Relaxed structures: amorphous Hf36Al24Ti23Si17 oxide

A learned potential made each cell by melting and quenching, and DFT then relaxed it at 0 K.

A cell of the glass, with its volume free (Al8Hf12O64Si6Ti8), relaxed in r2SCAN+rVV10:
98
Lattice="10.592 0 0 0 10.592 0 0 0 10.592" pbc="T T T"
O 7.861 1.588 0.166
O 3.293 0.586 0.251
Si 3.033 4.131 0.341
Al 9.615 1.194 0.39
Si 8.403 5.266 0.413
O 6.911 5.939 0.411
O 0.78 0.483 0.458
O 2.502 8.417 0.974
O 4.148 3.182 1.094
Hf 6.227 7.788 1.08
Ti 4.719 1.518 1.236
O 10.074 8.488 1.32
O 6.02 9.929 1.261
O 2.526 5.229 1.512
Hf 2.119 10.222 1.743
O 10.136 2.227 1.809
O 8.632 4.805 1.917
Ti 3.144 7.383 2.287
O 4.873 7.128 2.398
O 7.68 8.361 2.509
Al 9.729 3.731 2.584
O 3.379 1.021 2.7
O 6.059 1.665 2.701
O 8.824 0.166 2.753
Ti 9.45 8.832 2.966
Si 2.126 4.843 3.1
O 0.642 10.28 3.118
Hf 6.872 10.335 3.161
O 0.54 4.539 3.317
O 3.012 8.914 3.388
Ti 10.234 1.189 3.553
O 3.08 3.705 3.596
O 2.316 6.356 3.72
O 10.416 7.571 3.862
O 9.342 2.916 4.101
Al 3.039 2.025 4.161
O 5.461 9.445 4.271
Ti 6.369 2.57 4.385
O 1.276 2.133 4.617
O 8 9.391 4.789
O 6.766 4.189 4.874
O 7.197 1.176 5.149
O 4.616 2.362 5.123
Ti 3.651 9.353 5.079
Ti 0.979 7.057 5.15
O 9.967 0.71 5.308
Ti 10.475 3.945 5.321
O 2.868 0.374 5.441
Al 6.551 8.515 5.543
O 9.178 4.956 5.703
O 7.265 6.882 5.759
O 1.209 5.312 5.908
O 2.108 8.373 5.871
O 10.338 7.707 6.428
O 4.934 8.569 6.361
Hf 8.443 0.09 6.508
Hf 1.113 1.154 6.482
Hf 7.261 4.999 6.716
Si 4.55 2.64 6.784
Al 8.626 7.478 6.792
O 0.1 2.865 6.981
O 3.097 3.311 7.032
O 3.524 6.358 7.217
O 7.703 8.938 7.167
O 5.876 3.438 7.269
O 4.665 1.176 7.419
O 10.543 10.303 7.362
O 8.376 3.401 7.693
Hf 2.287 5.061 7.797
Hf 1.107 8.643 7.801
O 8.708 6.168 7.921
O 6.01 6.06 8.125
O 7.557 0.83 8.174
Hf 4.67 7.676 8.175
O 2.074 1.021 8.365
O 2.995 9.021 8.426
Si 9.833 3.391 8.49
O 1.287 6.753 8.473
O 0.251 4.635 8.699
Hf 3.982 0.181 8.941
Al 10.184 6.315 8.928
O 5.505 9.454 8.973
O 10.111 8.228 9.085
Hf 7.067 2.694 9.219
O 10.242 2.076 9.414
O 3.548 4.968 9.638
Al 5.507 5.532 9.773
Al 1.383 1.625 9.864
O 8.633 4.026 9.949
Hf 7.092 10.375 9.909
O 5.504 1.273 10.039
O 5.868 3.89 10.007
O 4.891 7.185 10.204
O 7.667 8.349 10.279
O 9.118 10.179 10.336
O 1.872 3.162 10.461
Si 9.307 8.515 10.463
O 9.473 6.425 10.566

A cell of the glass, with its volume free (Al8Hf13O66Si6Ti8), relaxed in r2SCAN+rVV10:
101
Lattice="10.5673 0 0 0 10.5673 0 0 0 10.5673" pbc="T T T"
O 10.169 2.288 0.169
Al 6.762 9.163 0.293
O 4.499 3.132 0.543
Ti 6.304 3.504 0.52
O 2.736 5.244 0.466
O 2.175 7.719 0.494
O 8.341 4.397 0.631
O 6.182 7.545 0.807
O 2.324 10.372 1.108
Hf 10.391 0.204 1.156
Hf 10.159 4.08 1.237
O 6.156 5.089 1.422
O 0.454 5.982 1.616
O 8.709 0.82 1.824
O 8.519 6.856 1.75
O 7.056 9.531 2.051
O 6.703 2.713 2.157
O 1.462 3.676 2.184
O 10.429 9.165 2.401
O 4.564 0.367 2.478
Ti 7.035 7.667 2.621
Al 2.783 0.282 2.733
Ti 2.231 5.313 2.688
O 0.859 0.885 2.8
O 9.666 2.926 2.87
Al 8.095 1.939 3.035
O 4.014 5.453 3.059
Hf 10.146 7.24 3.108
O 5.218 8.448 3.254
Hf 6.043 4.323 3.356
Ti 5.831 10.238 3.384
O 1.734 6.893 3.597
O 2.915 1.825 3.729
O 6.321 6.283 3.832
Al 4.66 6.91 3.8
Hf 0.936 2.635 3.891
O 2.217 9.581 3.924
O 8.343 8.007 3.956
Al 0.414 10.116 4.017
O 9.827 5.502 4.146
O 7.082 0.956 4.202
O 7.764 3.811 4.261
O 1.951 4.37 4.477
O 4.978 3.223 4.596
O 9.463 0.115 4.867
Si 4.003 2.012 4.909
O 0.13 8.485 4.886
Si 9.106 4.34 5.011
O 4.774 0.589 5.167
O 3.875 7.434 5.242
Ti 2.05 8.113 5.163
O 1.097 0.967 5.4
O 10.154 3.076 5.365
O 6.482 9.176 5.613
Hf 8.699 8.954 5.688
Ti 2.034 5.079 6.196
Hf 6.598 0.831 6.311
O 3.216 2.279 6.354
O 1.281 6.721 6.383
O 7.991 2.281 6.473
O 8.855 4.885 6.522
Ti 4.864 8.628 6.488
O 2.93 9.214 6.529
Hf 9.832 1.322 6.611
O 3.709 5.21 6.66
O 6.255 5.004 6.824
Hf 2.073 0.435 7.11
O 8.26 10.409 7.148
O 9.233 7.756 7.213
O 0.247 10.042 7.353
O 5.806 2.374 7.508
O 0.972 4.415 7.53
O 5.284 10.111 7.645
O 5.135 7.404 7.751
O 0.914 1.811 7.901
Al 4.134 2.621 7.854
Hf 7.506 3.813 7.865
Ti 5.042 5.552 7.926
Hf 10.122 5.977 7.873
O 9.4 2.781 8.459
O 3.612 1.126 8.631
O 3.834 4.081 8.803
O 8.436 5.563 8.83
Hf 9.687 9.047 8.811
Al 0.695 3.236 8.965
Si 4.512 10.381 9.076
O 0.212 7.277 9.286
O 3.241 9.38 9.334
O 6.173 4.851 9.426
O 9.04 0.289 9.747
Si 8.879 1.889 9.773
O 7.356 2.439 9.789
O 0.288 4.819 9.873
O 8.058 8.348 9.902
O 2.03 2.851 10.058
O 0.641 9.671 10.082
O 5.628 10.303 10.203
Si 3.237 3.836 10.362
Hf 7.525 6.195 10.566
Al 1.237 6.318 10.551
Si 2.167 9.215 10.566

A cell of the glass, with its volume free (Al8Hf12O64Si6Ti8), relaxed in r2SCAN+rVV10:
98
Lattice="10.41 0 0 0 10.41 0 0 0 10.41" pbc="T T T"
O 4.967 5.124 0.112
O 0.082 2.773 0.181
O 8.594 6.14 0.726
O 3.938 7.872 0.655
Si 0.737 8.709 0.703
Ti 3.626 9.851 0.786
O 5.34 10.307 0.809
O 2.492 1.027 1.328
Si 0.081 3.632 1.543
O 9.738 8.646 1.503
O 6.628 2.45 1.632
O 0.748 5.12 1.562
Hf 4.83 3.773 1.664
O 1.98 8.896 1.726
O 8.937 1.063 1.91
O 8.942 3.732 1.878
O 3.323 5.221 2.117
Al 8.743 7.082 2.162
Si 8.099 2.433 2.315
O 7.561 8.45 2.402
Hf 3.35 7.345 2.595
O 1.112 3.025 2.667
Ti 8.794 9.841 2.755
Al 2.333 1.747 2.938
O 3.892 2.538 3.113
Al 1.833 4.844 3.081
O 5.299 6.958 3.075
O 4.017 9.317 3.087
O 7.874 5.827 3.242
O 7.111 0.164 3.452
O 5.609 4.271 3.478
O 9.859 7.188 3.55
O 1.867 6.546 3.653
Hf 5.972 8.874 3.66
O 8.275 2.592 3.962
Ti 6.323 5.82 4.174
O 2.062 0.786 4.347
O 9.401 9.932 4.524
O 2.481 4.077 4.586
O 10.345 4.838 4.743
Al 8.969 6.102 4.69
Al 7.46 1.274 4.758
Al 0.759 7.316 4.866
O 7.026 7.686 4.942
O 1.443 8.897 5.045
Hf 4.405 3.325 5.077
Hf 3.357 9.762 5.125
O 6.057 2.19 5.249
O 3.904 7.756 5.259
O 5.368 9.904 5.348
O 10.296 1.964 5.468
Ti 9.331 3.439 5.596
O 7.78 5.09 5.622
O 5.26 5.198 5.729
Hf 0.582 0.155 5.843
O 9.614 7.254 5.938
Ti 1.563 4.625 6.147
Hf 8.285 8.792 6.147
O 7.538 0.404 6.272
O 3.993 1.397 6.261
O 1.767 6.405 6.29
Al 5.772 0.858 6.49
Hf 3.841 6.544 6.825
O 3.252 4.309 6.911
O 8.199 3.089 7.016
O 2.416 10.213 7.027
O 0.181 3.922 7.109
Ti 6.708 4.606 7.235
O 9.823 9.685 7.276
O 7.013 8.443 7.582
O 5.659 3.229 7.717
Si 3.535 0.741 7.876
O 5.387 5.689 8.122
O 5.232 0.588 8.212
O 4.229 7.901 8.231
O 2.914 2.177 8.384
O 0.092 1.507 8.496
Hf 9.362 3.244 8.721
O 7.977 5.052 8.693
Hf 4.079 3.997 8.917
Al 9.681 10.381 8.899
O 2.938 5.84 8.962
O 8.929 7.59 9.037
Si 7.528 8.472 9.094
O 10.306 5.167 9.374
O 3.128 0.021 9.483
O 7.998 9.999 9.505
O 7.899 2.246 9.572
Si 8.908 6.069 9.6
Ti 4.846 6.964 9.665
Hf 1.716 1.681 9.944
Hf 6.267 1.286 10.037
O 6.451 7.761 10.043
O 0.526 10.001 10.111
O 2.365 3.725 10.219
Ti 1.579 5.55 10.151
O 4.774 2.572 10.325
O 1.077 7.302 10.376

A cell of the glass, with its volume free (Al8Hf12O64Si6Ti8), relaxed in r2SCAN+rVV10:
98
Lattice="10.5286 0 0 0 10.5286 0 0 0 10.5286" pbc="T T T"
Hf 6.951 10.471 0.038
O 10.498 8.144 0.116
Ti 0.503 4.065 0.178
O 3.592 1.272 0.275
O 1.084 10.37 0.421
O 8.104 8.776 0.457
Hf 3.533 4.96 0.624
O 5.523 5.688 0.623
Ti 10.254 1.148 0.74
O 2.923 6.845 0.892
Hf 1.937 8.507 0.92
Si 7.883 3.306 1.039
Hf 6.705 7.234 1.032
O 9.491 2.939 1.194
O 7.024 1.93 1.339
O 4.06 3.319 1.662
O 1.624 4.565 1.657
Ti 9.497 8.643 1.716
Si 3.477 1.839 1.861
O 8.686 6.974 1.996
O 6.252 9.997 2.045
O 9.496 0.041 2.158
O 7.509 4.399 2.19
O 2.025 1.677 2.541
O 0.601 8.161 2.619
Al 6.279 1.135 2.693
O 2.95 9.047 2.668
O 5.58 7.352 2.812
O 4.525 1.058 2.89
Al 1.804 4.811 3.38
Hf 4.775 9.34 3.62
Si 7.99 4.702 3.691
O 8.939 8.619 3.725
O 3.465 4.655 3.848
O 9.597 4.935 3.827
Ti 9.795 6.889 3.752
Al 1.968 8.046 3.929
O 1.238 6.36 4.004
Hf 8.884 0 4.145
O 7.212 0.959 4.102
O 7.582 6.222 4.141
Al 1.497 1.911 4.187
O 0.998 3.58 4.337
Si 6.138 6.97 4.334
O 0.258 0.705 4.546
O 7.526 3.527 4.638
O 3.544 7.952 4.811
O 6.175 8.465 4.909
Si 4.315 4.566 5.184
O 5.405 5.77 5.152
O 1.148 8.738 5.432
O 4.252 10.313 5.405
O 2.664 1.78 5.479
O 5.073 3.125 5.552
O 9.722 6.882 5.553
Ti 10.407 4.362 5.744
O 8.891 10.42 6.184
Ti 4.185 1.452 6.317
O 0.086 2.61 6.441
Hf 0.49 10.405 6.45
Hf 6.997 3.195 6.512
O 3.479 4.664 6.544
Ti 3.383 8.864 6.492
O 6.177 1.265 6.732
O 8.825 4.401 6.711
Ti 0.388 7.306 6.849
O 0.92 5.333 6.867
Al 7.57 0.338 7.343
O 2.255 7.419 7.428
O 2.306 10.184 7.371
O 4.69 8.706 7.627
O 8.356 1.961 7.669
O 10.38 8.895 7.74
Si 9.955 2.278 7.894
O 6.628 4.603 7.898
Hf 2.747 5.575 8.024
O 3.61 1.668 8.172
O 9.674 6.635 8.155
O 0.308 0.951 8.26
O 7.646 9.641 8.594
Hf 8.644 5.008 8.775
O 10.055 3.496 8.915
O 4.373 6.386 8.993
Hf 9.02 8.224 9.187
Hf 2.141 0.549 9.348
Al 4.427 8.187 9.287
O 6.016 1.18 9.441
Al 5.871 5.141 9.445
Al 4.618 2.151 9.554
O 4.559 3.889 9.576
O 7.479 6.598 9.613
O 2.027 4.726 9.683
O 3.012 9.171 9.815
O 8.901 0.713 10.248
O 7.425 3.944 10.161
O 1.096 2.195 10.391
O 5.675 8.605 10.444
O 9.832 5.319 10.481

A cell of the glass, with its volume free (Al10Hf13O67Si5Ti8), relaxed in r2SCAN+rVV10:
103
Lattice="10.6556 0 0 0 10.6556 0 0 0 10.6556" pbc="T T T"
O 2.248 6.885 0.195
Al 10.066 9.363 0.207
Hf 8.054 7.066 0.327
O 5.501 2.753 0.62
O 2.754 4.073 0.705
Ti 2.122 8.605 0.827
Hf 4.592 6.962 0.954
O 9.967 7.669 0.988
Si 6.585 3.846 1.052
O 0.326 5.352 1.19
O 6.362 7.612 1.222
O 0.683 9.996 1.383
Al 1.494 0.963 1.634
O 3.657 8.669 1.639
Ti 1.507 4.227 1.933
O 3.262 1.233 2.001
O 5.709 4.96 2.038
O 8.372 5.977 2.026
O 0.563 2.558 2.085
O 7.541 3.346 2.292
O 1.191 7.897 2.619
O 3.561 6.178 2.696
Hf 10.144 6.604 2.825
O 9.092 1.331 3.216
Al 4.397 4.716 3.214
O 9.148 8.577 3.304
O 3.022 3.633 3.439
O 6.955 10.443 3.396
O 1.002 0.671 3.475
Si 10.542 1.906 3.491
Hf 7.412 5.075 3.574
O 1.108 5.281 3.55
Ti 7.294 1.517 3.726
O 5.41 2.274 3.674
Ti 3.798 1.604 3.784
Hf 0.249 9.406 3.919
Al 7.54 8.857 3.971
Hf 2.327 7.047 4.079
O 6.73 7.234 4.091
O 9.132 5.652 4.417
O 4.202 10.614 4.519
O 0.064 2.894 4.712
O 5.309 5.312 4.67
O 7.427 3.529 4.813
O 0.206 7.374 4.793
O 4.276 7.877 4.775
O 2.136 9.038 4.814
Hf 1.689 3.92 5.166
Si 5.542 6.876 5.167
Si 3.647 9.361 5.329
O 2.828 2.167 5.398
O 10.004 10.34 5.434
O 7.574 1.15 5.582
O 2.498 5.84 5.644
O 7.572 8.97 5.777
Al 9.95 6.242 5.953
Ti 8.546 10.397 6.433
Hf 6.901 2.969 6.591
O 0.189 4.833 6.656
O 5.879 7.074 6.729
O 3.842 9.348 6.895
O 5.301 1.949 7.02
O 8.52 6.321 7.001
O 2.222 3.89 7.171
O 0.704 7.208 7.309
Hf 3.453 2.271 7.364
Al 1.927 5.861 7.359
Al 7.496 7.858 7.427
O 8.48 3.1 7.714
O 9.177 8.779 7.698
O 0.953 9.878 7.7
O 6.301 4.606 7.822
Si 0.115 8.536 8.025
O 8.345 0.626 8.083
O 3.554 5.911 8.112
O 0.74 1.99 8.164
Al 0.605 3.798 8.172
O 6.468 9.343 8.256
O 3.252 0.751 8.568
Ti 5.321 6.109 8.588
Hf 8.281 4.965 8.678
Hf 4.365 9.53 8.797
Ti 1.332 0.446 9.043
O 7.102 6.865 9.03
O 1.375 5.214 9.117
Ti 9.337 1.926 9.174
O 3.653 3.213 9.175
O 9.941 3.691 9.399
O 4.663 7.787 9.64
O 0.334 8.304 9.641
Al 3.105 4.849 9.737
O 9.48 6.215 9.666
Hf 7.236 10.57 9.671
O 10.266 0.278 9.883
O 2.598 9.621 9.991
O 5.278 0.259 10.097
O 4.754 5.403 10.244
O 8.028 1.699 10.336
Al 0.453 6.445 10.352
O 1.861 1.453 10.634
Hf 3.921 1.774 10.611
O 7.357 4.711 10.555
O 8.287 9.211 10.654

A cell of the glass, with its volume free (Al8Hf13O66Si6Ti8), relaxed in r2SCAN+rVV10:
101
Lattice="10.7904 0 0 0 10.7904 0 0 0 10.7904" pbc="T T T"
O 4.353 7.246 0.12
O 8.318 7.081 0.175
O 0.325 0.562 0.384
O 7.55 0.316 0.486
O 9.009 2.458 0.705
Hf 3.834 2.181 0.971
O 6.414 8.674 1.003
Hf 8.405 9.131 0.973
O 1.655 2.791 1.111
O 10.283 8.461 1.132
O 1.789 8.87 1.124
O 4.127 4.144 1.228
O 2.434 6.161 1.207
Al 3.132 7.827 1.232
O 9.899 5.756 1.539
O 7.504 4.101 1.793
Al 5.735 4.661 1.801
Ti 0.96 1.217 1.971
Hf 1.017 5.084 1.993
O 6.345 6.323 2.002
O 5.521 1.757 2.065
Al 7.104 0.575 2.226
O 2.865 1.037 2.448
Ti 8.25 5.856 2.444
Al 8.856 2.896 2.481
Al 0.541 8.491 2.505
O 8.77 10.481 2.517
O 3.886 8.814 2.551
O 8.19 7.888 2.786
O 0.839 10.287 2.83
Hf 5.822 8.19 2.944
O 10.339 1.811 3.013
O 0.89 6.828 3.2
O 6.136 10.27 3.241
O 7.612 1.926 3.407
O 1.737 4.031 3.541
O 9.488 4.264 3.455
Al 5.896 2.442 3.643
O 5.491 4.137 3.605
Hf 2.905 10.232 3.764
O 4.721 6.766 3.91
O 7.878 6.012 4.247
O 10.348 8.75 4.172
Hf 10.07 0.093 4.265
Ti 8.426 8.105 4.654
O 2.163 8.653 4.83
Ti 4.882 5.411 4.943
O 6.597 8.355 4.865
O 1.266 0.414 4.981
O 5.169 1.579 5.008
Si 1.87 4.296 5.126
O 8.41 9.998 5.143
Hf 0.711 7.314 5.224
Hf 9.284 4.991 5.327
O 4.171 10.037 5.329
Hf 6.388 10.409 5.323
O 3.1 5.302 5.435
O 0.542 5.234 5.526
O 9.527 7.038 5.82
O 1.874 2.991 6.054
O 9.9 1.121 6.269
O 6.073 5.818 6.335
O 7.006 1.554 6.513
O 4.993 3.654 6.494
Si 5.454 2.105 6.568
O 8.863 3.632 6.558
Ti 2.928 9.216 6.622
Hf 1.079 1.363 6.806
O 1.467 7.791 7.066
O 6.404 9.816 7.143
Al 8.597 2.026 7.155
O 2.268 10.654 7.39
Si 5.67 4.796 7.542
O 4.177 8.538 7.709
O 4.638 1.421 7.775
O 6.723 3.84 8.288
Si 5.594 9.098 8.306
O 4.691 5.522 8.559
O 0.503 2.135 8.654
Si 1.148 7.499 8.675
O 8.409 1.819 8.943
O 10.47 6.815 8.903
O 6.484 7.912 8.899
O 2.218 6.445 9.221
O 1.179 8.95 9.325
Si 4.709 0.967 9.356
O 5.299 10.257 9.42
O 2.86 3.552 9.663
O 8.735 4.701 9.711
Ti 1.204 3.086 10.031
Hf 7.299 3.397 10.146
O 9.467 9.915 10.106
O 3.331 0.983 10.223
O 5.548 2.11 10.216
Hf 3.553 5.403 10.185
Ti 9.756 5.945 10.337
Ti 9.097 0.908 10.402
Hf 6.327 6.991 10.597
O 0.51 4.679 10.652
O 6.03 4.934 10.709
Al 0.464 9.519 10.774
